Relaxed structures: I4/mmm MoSi2(001) on F-43m BeTe(100)

13 cells of MoSi2(001) on 8 of BeTe(100), with [2-30] along [001]; the film is strained by −2.1% and −2.1% in the plane and +1.1% along its normal. The learned potential PET-MAD placed the film on the substrate, for up to three pairs of terminations. DFT then relaxed up to 6 Å on each side of the interface, with the rest of the substrate held and the rest of the film rigid, and the same atoms of each slab alone.

The interface (56 Be, 39 Mo, 78 Si and 56 Te atoms), relaxed in r2SCAN+rVV10:
229
Lattice="7.983 7.983 0 -7.983 7.983 0 0 0 43.2" pbc="T T F"
Te -1.991 3.789 6.628
Te 1.998 4.192 6.63
Te -5.982 7.781 6.628
Te 2.001 7.781 6.628
Te -1.994 8.183 6.63
Te 5.989 8.183 6.63
Te -1.991 11.772 6.628
Te 1.998 12.175 6.63
Be -1.915 5.987 6.873
Be -5.907 9.978 6.873
Be 2.076 9.978 6.873
Be -1.915 13.97 6.873
Be 0.003 0.01 8.093
Be -3.988 4.002 8.093
Be 0.003 3.984 8.095
Be 3.995 4.002 8.093
Be -3.988 7.975 8.095
Be 0.003 7.993 8.093
Be 3.995 7.975 8.095
Be 0.003 11.967 8.095
Te -0.015 5.99 9.542
Te -4.006 9.981 9.542
Te 3.977 9.981 9.542
Te -0.015 13.973 9.542
Te 0.015 1.995 9.551
Te -3.977 5.987 9.551
Te 4.006 5.987 9.551
Te 0.015 9.978 9.551
Be -1.996 1.996 10.948
Be 1.996 1.996 10.948
Be -5.987 5.987 10.948
Be -1.996 5.987 10.948
Be 1.996 5.987 10.948
Be 5.987 5.987 10.948
Be -1.996 9.979 10.948
Be 1.996 9.979 10.948
Te -1.996 3.991 12.36
Te 1.996 3.991 12.36
Te -5.987 7.983 12.36
Te -1.996 7.983 12.36
Te 1.996 7.983 12.36
Te 5.987 7.983 12.36
Te -1.996 11.974 12.36
Te 1.996 11.974 12.36
Be 0 0 13.771
Be -3.991 3.991 13.771
Be 0 3.991 13.771
Be 3.991 3.992 13.771
Be -3.991 7.983 13.771
Be 0 7.983 13.771
Be 3.991 7.983 13.771
Be 0 11.974 13.771
Te 0 1.996 15.182
Te -3.992 5.987 15.182
Te 0 5.987 15.182
Te 3.991 5.987 15.182
Te -3.992 9.979 15.182
Te 0 9.979 15.182
Te 3.991 9.979 15.182
Te 0 13.97 15.182
Be -1.996 1.996 16.593
Be 1.996 1.996 16.593
Be -5.987 5.987 16.593
Be -1.996 5.987 16.593
Be 1.996 5.987 16.593
Be 5.987 5.987 16.593
Be -1.996 9.979 16.593
Be 1.996 9.979 16.593
Te -1.996 3.991 18.004
Te 1.996 3.991 18.004
Te -5.987 7.983 18.004
Te -1.996 7.983 18.004
Te 1.996 7.983 18.004
Te 5.987 7.983 18.004
Te -1.996 11.974 18.004
Te 1.996 11.974 18.004
Be -0.013 3.98 19.41
Be 3.99 3.996 19.402
Be -3.985 7.974 19.4
Be 0 7.985 19.406
Be 3.985 7.991 19.403
Be 0.011 11.985 19.412
Be 3.99 11.972 19.414
Be 0 15.963 19.415
Te -0.055 1.985 20.84
Te -3.948 5.983 20.821
Te -0.029 5.982 20.798
Te 3.985 6.006 20.803
Te -3.989 9.965 20.792
Te 0.02 9.986 20.807
Te 3.946 9.978 20.831
Te 0.052 13.978 20.844
Be 1.98 2.003 22.147
Be 1.951 5.872 22.182
Be -5.885 5.952 22.244
Be -1.971 10.097 22.183
Be -1.981 13.973 22.163
Be -1.981 6.109 22.27
Be 1.971 9.861 22.281
Be 5.89 10.008 22.25
Te 2.141 3.89 23.568
Te 1.853 7.82 23.634
Te -1.883 8.142 23.619
Te -2.114 12.078 23.584
Te -1.917 4.065 23.666
Te -5.941 7.874 23.699
Te 5.93 8.09 23.709
Te 1.96 11.907 23.672
Be 3.914 7.301 24.808
Be -3.935 8.675 24.822
Be 0.182 3.426 24.87
Be -0.138 12.552 24.859
Si 1.239 1.816 26.238
Si -2.406 4.373 26.239
Si 3.752 5.527 26.212
Si -6.208 6.858 26.242
Si 0.087 8.01 26.215
Si 6.335 9.149 26.246
Si -3.652 10.467 26.196
Si 2.54 11.606 26.24
Si -1.096 14.193 26.239
Si 0.718 5.015 26.323
Si -0.562 10.956 26.326
Si -3.006 7.315 26.351
Si 3.137 8.693 26.362
Mo -0.537 3.124 27.496
Mo -4.827 8.615 27.544
Mo 0.672 12.877 27.493
Mo 2.549 3.705 27.615
Mo -4.279 5.52 27.56
Mo -1.163 6.192 27.56
Mo 1.912 6.769 27.643
Mo 4.961 7.369 27.56
Mo -7.92 8 27.631
Mo -1.778 9.227 27.633
Mo 1.303 9.81 27.583
Mo 4.417 10.471 27.558
Mo -2.413 12.289 27.61
Si 1.31 1.867 28.848
Si -1.176 14.125 28.847
Si -2.375 4.329 28.855
Si 0.678 4.919 28.864
Si 3.755 5.537 28.86
Si -6.073 6.761 28.858
Si -3.025 7.381 28.871
Si 0.064 7.999 28.876
Si 3.162 8.609 28.877
Si 6.208 9.234 28.861
Si -3.618 10.454 28.854
Si -0.545 11.079 28.864
Si 2.512 11.67 28.858
Si -0.546 3.084 30.172
Si 2.533 3.702 30.171
Si -4.235 5.533 30.169
Si -1.161 6.159 30.179
Si 1.912 6.766 30.181
Si 4.99 7.378 30.173
Si -7.916 7.997 30.182
Si -4.854 8.615 30.173
Si -1.778 9.229 30.179
Si 1.295 9.836 30.182
Si 4.37 10.463 30.171
Si -2.4 12.292 30.169
Si 0.679 12.912 30.172
Mo 1.295 1.857 31.504
Mo -2.389 4.313 31.504
Mo 0.681 4.927 31.504
Mo 3.752 5.541 31.504
Mo -6.073 6.769 31.504
Mo -3.003 7.383 31.504
Mo 0.067 7.997 31.504
Mo 3.138 8.611 31.504
Mo 6.208 9.226 31.504
Mo -3.617 10.454 31.504
Mo -0.547 11.068 31.504
Mo 2.524 11.682 31.504
Mo -1.161 14.138 31.504
Si -0.547 3.085 32.793
Si 2.524 3.699 32.793
Si -4.231 5.541 32.793
Si -1.161 6.155 32.793
Si 1.909 6.769 32.793
Si 4.98 7.383 32.793
Si -7.916 7.997 32.793
Si -4.845 8.611 32.793
Si -1.775 9.225 32.793
Si 1.295 9.839 32.793
Si 4.366 10.454 32.793
Si -2.389 12.296 32.793
Si 0.681 12.91 32.793
Si 1.3 1.857 34.11
Si -2.385 4.313 34.11
Si 0.686 4.927 34.11
Si 3.756 5.541 34.11
Si -6.069 6.769 34.11
Si -2.999 7.383 34.11
Si 0.072 7.998 34.11
Si 3.142 8.612 34.11
Si 6.212 9.226 34.11
Si -3.613 10.454 34.11
Si -0.542 11.068 34.11
Si 2.528 11.682 34.11
Si -1.156 14.138 34.11
Mo -0.542 3.085 35.36
Mo 2.528 3.7 35.36
Mo -4.227 5.542 35.36
Mo -1.156 6.156 35.36
Mo 1.914 6.77 35.36
Mo 4.984 7.384 35.36
Mo -7.911 7.998 35.36
Mo -4.841 8.612 35.36
Mo -1.77 9.226 35.36
Mo 1.3 9.84 35.36
Mo 4.37 10.454 35.36
Mo -2.384 12.297 35.36
Mo 0.686 12.911 35.36
Si 1.302 1.856 36.643
Si -2.382 4.312 36.643
Si 0.688 4.926 36.643
Si 3.758 5.541 36.643
Si -6.067 6.769 36.643
Si -2.997 7.383 36.643
Si 0.074 7.997 36.643
Si 3.144 8.611 36.643
Si 6.215 9.225 36.643
Si -3.611 10.453 36.643
Si -0.54 11.067 36.643
Si 2.53 11.681 36.643
Si -1.154 14.138 36.643

The strained slab of I4/mmm MoSi2(001) alone (39 Mo and 78 Si atoms), relaxed in r2SCAN+rVV10:
117
Lattice="7.983 7.983 0 -7.983 7.983 0 0 0 24" pbc="T T F"
Si 1.289 1.856 6.82
Si -2.395 4.312 6.82
Si 0.675 4.926 6.82
Si 3.745 5.54 6.82
Si -6.08 6.769 6.82
Si -3.01 7.383 6.82
Si 0.061 7.997 6.82
Si 3.131 8.611 6.82
Si 6.202 9.225 6.82
Si -3.624 10.453 6.821
Si -0.553 11.067 6.82
Si 2.517 11.681 6.82
Si -1.167 14.137 6.82
Mo -0.553 3.084 8.084
Mo 2.517 3.698 8.084
Mo -4.238 5.54 8.084
Mo -1.167 6.155 8.084
Mo 1.903 6.769 8.084
Mo 4.973 7.383 8.084
Mo -7.922 7.997 8.084
Mo -4.852 8.611 8.084
Mo -1.781 9.225 8.084
Mo 1.289 9.839 8.084
Mo 4.359 10.453 8.084
Mo -2.396 12.295 8.084
Mo 0.675 12.909 8.084
Si 1.289 1.856 9.363
Si -2.396 4.312 9.363
Si 0.675 4.926 9.363
Si 3.745 5.541 9.363
Si -6.08 6.769 9.363
Si -3.01 7.383 9.363
Si 0.06 7.997 9.363
Si 3.131 8.611 9.363
Si 6.201 9.225 9.363
Si -3.624 10.453 9.363
Si -0.554 11.067 9.363
Si 2.517 11.681 9.363
Si -1.168 14.138 9.363
Si -0.555 3.085 10.671
Si 2.515 3.699 10.671
Si -4.24 5.541 10.671
Si -1.169 6.155 10.671
Si 1.901 6.769 10.671
Si 4.971 7.383 10.671
Si -7.924 7.998 10.671
Si -4.854 8.612 10.671
Si -1.784 9.226 10.671
Si 1.287 9.84 10.671
Si 4.357 10.454 10.671
Si -2.398 12.296 10.671
Si 0.673 12.91 10.671
Mo 1.286 1.857 12.001
Mo -2.398 4.313 12.001
Mo 0.672 4.927 12.001
Mo 3.743 5.541 12.001
Mo -6.082 6.77 12.001
Mo -3.012 7.384 12.001
Mo 0.058 7.998 12.001
Mo 3.129 8.612 12.001
Mo 6.199 9.226 12.001
Mo -3.626 10.454 12.001
Mo -0.556 11.068 12.001
Mo 2.515 11.682 12.001
Mo -1.17 14.138 12.001
Si -0.556 3.085 13.29
Si 2.515 3.699 13.29
Si -4.24 5.541 13.29
Si -1.17 6.155 13.29
Si 1.9 6.769 13.29
Si 4.971 7.383 13.29
Si -7.925 7.997 13.29
Si -4.854 8.612 13.29
Si -1.784 9.226 13.29
Si 1.286 9.84 13.29
Si 4.357 10.454 13.29
Si -2.398 12.296 13.29
Si 0.672 12.91 13.29
Si 1.291 1.857 14.607
Si -2.394 4.313 14.607
Si 0.677 4.927 14.607
Si 3.747 5.542 14.607
Si -6.078 6.77 14.607
Si -3.008 7.384 14.607
Si 0.063 7.998 14.607
Si 3.133 8.612 14.607
Si 6.203 9.226 14.607
Si -3.622 10.454 14.607
Si -0.551 11.068 14.607
Si 2.519 11.682 14.607
Si -1.165 14.139 14.607
Mo -0.551 3.086 15.858
Mo 2.519 3.7 15.858
Mo -4.236 5.542 15.858
Mo -1.165 6.156 15.858
Mo 1.905 6.77 15.858
Mo 4.975 7.384 15.858
Mo -7.92 7.998 15.858
Mo -4.85 8.612 15.858
Mo -1.779 9.227 15.858
Mo 1.291 9.841 15.858
Mo 4.361 10.455 15.858
Mo -2.393 12.297 15.858
Mo 0.677 12.911 15.858
Si 1.293 1.856 17.14
Si -2.391 4.313 17.14
Si 0.679 4.927 17.14
Si 3.749 5.541 17.14
Si -6.076 6.769 17.14
Si -3.006 7.383 17.14
Si 0.065 7.997 17.14
Si 3.135 8.611 17.14
Si 6.206 9.225 17.14
Si -3.62 10.453 17.14
Si -0.549 11.068 17.14
Si 2.521 11.682 17.14
Si -1.163 14.138 17.14

The interface (56 Be, 39 Mo, 78 Si and 56 Te atoms), relaxed in r2SCAN+rVV10:
229
Lattice="7.983 7.983 0 -7.983 7.983 0 0 0 46.08" pbc="T T F"
Te -1.99 3.984 6.59
Te -5.982 7.976 6.59
Te 2.001 7.976 6.59
Te -1.99 11.967 6.59
Be -3.439 3.992 8.349
Be -7.43 7.983 8.349
Be 0.553 7.983 8.349
Be -3.439 11.975 8.349
Be -0.546 3.994 8.355
Be -4.538 7.985 8.355
Be 3.445 7.985 8.355
Be -0.546 11.977 8.355
Te 0 1.996 9.601
Te -3.992 5.988 9.601
Te 0.001 5.991 9.603
Te 3.991 5.988 9.601
Te -3.99 9.982 9.603
Te 0 9.979 9.601
Te 3.993 9.982 9.603
Te 0.001 13.974 9.603
Be 1.996 2.022 11.025
Be -1.996 6.014 11.025
Be 1.996 5.963 11.026
Be 5.987 6.014 11.025
Be -1.996 9.955 11.026
Be 1.996 10.005 11.025
Be 5.987 9.955 11.026
Be 1.996 13.946 11.026
Te -1.996 3.991 12.428
Te 1.996 3.991 12.428
Te -5.987 7.983 12.428
Te -1.996 7.983 12.428
Te 1.996 7.983 12.428
Te 5.987 7.983 12.428
Te -1.996 11.974 12.428
Te 1.996 11.974 12.428
Be 0 0 13.84
Be -3.991 3.991 13.84
Be 0 3.991 13.84
Be 3.991 3.992 13.84
Be -3.991 7.983 13.84
Be 0 7.983 13.84
Be 3.991 7.983 13.84
Be 0 11.974 13.84
Te 0 1.996 15.251
Te -3.992 5.987 15.251
Te 0 5.987 15.251
Te 3.991 5.987 15.251
Te -3.992 9.979 15.251
Te 0 9.979 15.251
Te 3.991 9.979 15.251
Te 0 13.97 15.251
Be -1.996 1.996 16.662
Be 1.996 1.996 16.662
Be -5.987 5.987 16.662
Be -1.996 5.987 16.662
Be 1.996 5.987 16.662
Be 5.987 5.987 16.662
Be -1.996 9.979 16.662
Be 1.996 9.979 16.662
Te -1.996 3.991 18.073
Te 1.996 3.991 18.073
Te -5.987 7.983 18.073
Te -1.996 7.983 18.073
Te 1.996 7.983 18.073
Te 5.987 7.983 18.073
Te -1.996 11.974 18.073
Te 1.996 11.974 18.073
Be 0 0 19.484
Be -3.991 3.991 19.484
Be 0 3.991 19.484
Be 3.992 3.991 19.484
Be -3.991 7.983 19.484
Be 0 7.983 19.484
Be 3.991 7.983 19.484
Be 0 11.974 19.484
Te 0.025 1.989 20.899
Te -4.018 5.987 20.901
Te 0 5.987 20.861
Te 4.018 5.987 20.901
Te -3.992 9.979 20.889
Te -0.025 9.986 20.899
Te 3.992 9.979 20.856
Te 0 13.97 20.889
Be -1.986 5.993 22.247
Be 1.987 5.982 22.249
Be 2.006 9.993 22.244
Be 5.977 9.965 22.245
Be -5.949 9.97 22.326
Be -2.034 9.988 22.326
Be -1.955 13.969 22.329
Be 1.955 13.972 22.329
Te -1.989 3.979 23.625
Te 1.991 7.996 23.626
Te 2.035 4.02 23.707
Te -2.034 7.953 23.705
Te 6.004 8.016 23.726
Te 1.981 11.941 23.724
Te -6.013 7.976 23.792
Te -1.969 11.982 23.792
Be -0.009 3.556 24.859
Be -3.971 4.406 24.876
Be 3.972 7.573 24.878
Be 0.009 8.42 24.857
Be -0.033 0.614 25.003
Be 4.021 4.623 24.962
Be -4.019 7.35 24.96
Be 0.036 11.36 25.002
Te 0.199 2.194 26.68
Te -3.74 5.804 26.661
Te 3.726 6.172 26.659
Te -0.211 9.781 26.677
Si 3.971 9.964 29.124
Si -1.54 5.656 29.246
Si 1.498 6.289 29.243
Si -5.242 8.125 29.222
Si -2.781 11.804 29.22
Si 0.299 12.44 29.195
Si -0.338 15.474 29.194
Si -0.938 2.575 29.271
Si 2.142 3.213 29.273
Si -4.634 5.065 29.283
Si 4.594 6.881 29.282
Si -2.183 8.734 29.27
Si 0.899 9.373 29.27
Mo 0.905 1.364 30.533
Mo -2.782 3.819 30.494
Mo 0.293 4.437 30.52
Mo 3.361 5.051 30.543
Mo -3.402 6.896 30.544
Mo -0.334 7.509 30.519
Mo 2.741 8.127 30.493
Mo 5.815 8.73 30.51
Mo -4.012 9.965 30.519
Mo -0.945 10.583 30.532
Mo 2.128 11.199 30.511
Mo -1.551 13.642 30.519
Mo 1.511 14.271 30.52
Si -0.94 2.593 31.813
Si 2.127 3.203 31.808
Si -4.627 5.053 31.815
Si -1.558 5.658 31.797
Si 1.517 6.289 31.796
Si 4.586 6.894 31.815
Si -5.237 8.121 31.797
Si -2.168 8.743 31.807
Si 0.899 9.353 31.812
Si 3.971 9.964 31.76
Si -2.786 11.809 31.796
Si 0.295 12.422 31.786
Si -0.335 15.491 31.785
Si 0.901 1.363 33.107
Si -2.787 3.819 33.105
Si 0.29 4.441 33.107
Si 3.356 5.051 33.108
Si -3.397 6.896 33.109
Si -0.33 7.506 33.107
Si 2.746 8.128 33.105
Si 5.812 8.739 33.103
Si -4.012 9.965 33.108
Si -0.942 10.584 33.107
Si 2.131 11.191 33.104
Si -1.55 13.647 33.106
Si 1.51 14.266 33.107
Mo -0.941 2.596 34.436
Mo 2.129 3.21 34.436
Mo -4.626 5.052 34.436
Mo -1.555 5.666 34.436
Mo 1.515 6.281 34.436
Mo 4.585 6.895 34.436
Mo -5.24 8.123 34.436
Mo -2.169 8.737 34.436
Mo 0.901 9.351 34.436
Mo 3.971 9.965 34.436
Mo -2.784 11.807 34.436
Mo 0.287 12.421 34.436
Mo -0.327 15.492 34.436
Si 0.901 1.368 35.725
Si -2.784 3.824 35.725
Si 0.287 4.438 35.725
Si 3.357 5.052 35.725
Si -3.398 6.894 35.725
Si -0.327 7.508 35.725
Si 2.743 8.123 35.725
Si 5.813 8.737 35.725
Si -4.012 9.965 35.725
Si -0.941 10.579 35.725
Si 2.129 11.193 35.725
Si -1.556 13.649 35.725
Si 1.515 14.263 35.725
Si -0.937 2.596 37.042
Si 2.133 3.21 37.042
Si -4.621 5.053 37.042
Si -1.551 5.667 37.042
Si 1.519 6.281 37.042
Si 4.59 6.895 37.042
Si -5.235 8.123 37.042
Si -2.165 8.737 37.042
Si 0.905 9.351 37.042
Si 3.976 9.965 37.042
Si -2.779 11.807 37.042
Si 0.291 12.421 37.042
Si -0.323 15.492 37.042
Mo 0.905 1.369 38.293
Mo -2.779 3.825 38.293
Mo 0.291 4.439 38.293
Mo 3.362 5.053 38.293
Mo -3.393 6.895 38.293
Mo -0.323 7.509 38.293
Mo 2.748 8.123 38.293
Mo 5.818 8.738 38.293
Mo -4.007 9.966 38.293
Mo -0.937 10.58 38.293
Mo 2.134 11.194 38.293
Mo -1.551 13.65 38.293
Mo 1.52 14.264 38.293
Si -0.935 2.595 39.575
Si 2.136 3.21 39.575
Si -4.619 5.052 39.575
Si -1.549 5.666 39.575
Si 1.522 6.28 39.575
Si 4.592 6.894 39.575
Si -5.233 8.122 39.575
Si -2.163 8.736 39.575
Si 0.907 9.35 39.575
Si 3.978 9.964 39.575
Si -2.777 11.807 39.575
Si 0.293 12.421 39.575
Si -0.321 15.491 39.575
